Relaxed surfaces of NbAgAu2Te4 (P-42m)

Miller indices refer to the conventional cell with roughly a = 6.2 Å, c = 6.4 Å. A slab's termination, or an adsorbate's site, needn't be the most stable one. Unless it was free, the lattice is the bulk crystal's, which may come from another functional.

A (001) slab (4 Ag, 8 Au, 4 Nb and 16 Te atoms), relaxed in r2SCAN+rVV10:
32
Lattice="8.7558 0 0 0 8.7558 0 0 0 27.4983" pbc="T T F"
Ag 0 0 7.663
Te 4.378 2.319 8.91
Te 4.378 6.437 8.91
Te 0 2.27 9.035
Te 0 6.485 9.035
Nb 0 0 10.612
Au 2.252 2.181 10.568
Au 6.504 2.181 10.568
Nb 4.378 4.378 10.598
Au 2.252 6.575 10.568
Au 6.504 6.575 10.568
Te 2.224 0 12.151
Te 6.532 0 12.151
Te 2.138 4.378 12.174
Te 6.618 4.378 12.174
Ag 0 0 13.746
Ag 4.378 4.378 13.753
Te 0 2.24 15.325
Te 4.378 2.154 15.347
Te 0 6.516 15.325
Te 4.378 6.601 15.347
Nb 0 0 16.901
Au 2.197 2.126 16.931
Au 6.559 2.126 16.931
Nb 4.378 4.378 16.887
Au 2.197 6.63 16.931
Au 6.559 6.63 16.931
Te 2.107 4.378 18.464
Te 6.648 4.378 18.464
Te 2.059 0 18.589
Te 6.697 0 18.589
Ag 4.378 4.378 19.836

A (001) slab (2 Ag, 4 Au, 2 Nb and 8 Te atoms), relaxed in r2SCAN+rVV10 with the first 8 atoms held:
16
Lattice="6.1913 0 0 0 6.1913 0 0 0 25.9009" pbc="T T F"
Te 1.567 1.567 10.554
Te 4.624 4.624 10.554
Ag 0 0 12.152
Te 4.624 1.567 13.749
Te 1.567 4.624 13.749
Nb 0 0 15.331
Au 3.096 0 15.331
Au 0 3.096 15.331
Te 4.745 1.447 7.314
Te 1.447 4.745 7.314
Au 3.096 0 8.904
Au 0 3.096 8.904
Nb 0 0 8.992
Te 1.61 1.61 16.942
Te 4.581 4.581 16.942
Ag 0 0 18.297

A (100) slab (6 Ag, 12 Au, 6 Nb and 24 Te atoms), relaxed in r2SCAN+rVV10:
48
Lattice="8.8753 0 0 0.2374 8.8721 0 0 0 33.3538" pbc="T T F"
Au 0 0 7.747
Te 4.547 2.378 8.816
Te 4.566 6.494 8.816
Te 0.064 2.31 8.951
Te 9.049 6.562 8.951
Nb 0 0 10.537
Ag 2.372 2.181 10.457
Au 6.684 2.229 10.464
Nb 4.556 4.436 10.493
Au 2.429 6.643 10.464
Ag 6.741 6.691 10.457
Te 6.642 0.041 12.053
Te 2.307 4.433 12.054
Te 6.806 4.439 12.054
Te 2.47 8.831 12.053
Au 0 0 13.581
Au 4.556 4.436 13.567
Te 4.514 2.213 15.103
Te 8.914 2.226 15.114
Te 0.199 6.646 15.114
Te 4.599 6.659 15.103
Nb 0 0 16.682
Ag 2.28 2.216 16.677
Au 6.708 2.211 16.677
Nb 4.556 4.436 16.671
Au 2.405 6.662 16.677
Ag 6.833 6.656 16.677
Te 6.782 4.415 18.24
Te 2.33 4.457 18.24
Te 6.652 0.017 18.25
Te 2.461 8.855 18.25
Au 0 0 19.787
Au 4.556 4.436 19.773
Te 0.063 2.248 21.3
Te 4.537 2.203 21.301
Te 9.05 6.624 21.3
Te 4.576 6.669 21.301
Nb 4.556 4.436 22.817
Nb 0 0 22.861
Ag 2.313 2.123 22.897
Au 6.726 2.186 22.89
Au 2.386 6.686 22.89
Ag 6.8 6.749 22.897
Te 2.246 4.434 24.403
Te 6.867 4.438 24.403
Te 6.818 0.045 24.537
Te 2.295 8.827 24.537
Au 4.556 4.436 25.606

A (111) slab (3 Ag, 6 Au, 3 Nb and 12 Te atoms), relaxed in r2SCAN+rVV10 with the first 8 atoms held:
24
Lattice="8.7558 0 0 4.3779 7.7204 0 0 0 23.7949" pbc="T T F"
Ag 4.378 0.136 10.996
Au 6.567 3.997 10.996
Au 10.945 3.997 10.996
Te 2.161 1.452 11.902
Te 6.594 1.452 11.902
Te 4.378 5.316 11.87
Te 8.756 5.284 11.916
Nb 4.378 2.755 12.799
Te 8.756 0.052 6.676
Ag 8.756 2.452 7.837
Au 6.418 6.585 7.792
Au 11.094 6.585 7.792
Te 4.378 0.075 8.256
Te 6.534 3.963 8.285
Te 10.978 3.963 8.285
Nb 8.756 5.241 9.187
Au 2.163 1.52 14.602
Au 6.593 1.52 14.602
Ag 4.378 5.398 14.601
Te 4.378 2.805 15.504
Te 8.756 2.825 15.659
Te 6.57 6.714 15.679
Te 10.942 6.714 15.679
Nb 8.756 0.284 16.276

A (112) slab (4 Ag, 8 Au, 4 Nb and 16 Te atoms), relaxed in r2SCAN+rVV10 with the first 16 atoms held:
32
Lattice="8.7558 0 0 0 10.8214 0 0 0 23.7943" pbc="T T F"
Te 2.217 2.807 9.969
Te 6.539 2.807 9.969
Au 2.189 5.508 9.963
Au 6.567 5.508 9.963
Nb 0 3.737 11.249
Te 0 6.46 11.227
Ag 4.378 9.148 11.249
Te 4.378 6.415 11.259
Au 2.189 1.966 12.535
Au 6.567 1.966 12.535
Te 2.161 10.086 12.542
Te 6.594 10.086 12.542
Nb 4.378 0.195 13.822
Te 0 2.873 13.832
Te 4.378 2.918 13.799
Ag 0 5.605 13.822
Te 0 10.505 7.17
Te 2.288 6.348 7.377
Te 6.468 6.348 7.377
Au 1.991 8.949 7.835
Au 6.765 8.949 7.835
Te 4.378 10.014 8.629
Nb 4.378 7.302 8.694
Ag 0 1.556 9.05
Au 2.16 9.228 15.094
Au 6.596 9.228 15.094
Te 2.207 6.477 15.286
Te 6.549 6.477 15.286
Ag 4.378 1.903 16.246
Nb 0 7.502 16.248
Te 4.378 10.075 16.425
Te 0 10.105 16.542
